Computed properties of RbHf2PCl6 (P4/mmm)

This crystal was built from RbZr2PCl6 (P4/mmm; itself a randomly generated crystal) by replacing Zr by Hf.

Structure relaxed by PBEsol in the program GPAW. Relaxed separately: the machine-learned potential PET-OMat-S.

Computing times, on virtual CPUs of a shared server
Method | k-points | One run
PBEsol (GPAW) | 7×7×4 | 1.8 min on 4 CPUs
r2SCAN+rVV10 (VASP) | 7×7×4 | not given
PET-OMat-S | n/a | under 1 s on 1 CPU
One run is the wall time to compute the 10-atom cell from scratch, at fixed geometry with those k-points, plus any analysis of its bands, orbitals and charges, which differs between methods.

The density of states is a broadened average over interpolated bands, and can be 20% or more from the value at the Fermi level itself. The formation energy's elemental references include orthorhombic P.

The crystal is tetragonal (P4/mmm). Its primitive cell in POSCAR format:
RbHf2PCl6
1.0
4.9166 0 0
0 4.9166 0
0 0 9.9813
P Cl Rb Hf
1 6 1 2
Direct
0.5 0.5 0
0.5 0 0.7312
0 0 0
0 0.5 0.7312
0.5 0 0.2688
0 0 0.5
0 0.5 0.2688
0.5 0.5 0.5
0 0 0.7612
0 0 0.2388

Method | Formation energy (eV/atom) | Volume per atom (Å³) | Density of states at E_F (states/eV per atom)
PBEsol | −0.974 | 24.13 | 1.10
PET-OMat-S | −1.116 | 25.75 | n/a

It has no band gap in PBEsol, and the states at the Fermi level are mainly P p and Hf d.

At 0 K, PET-OMat-S finds almost no stiffness against one strain.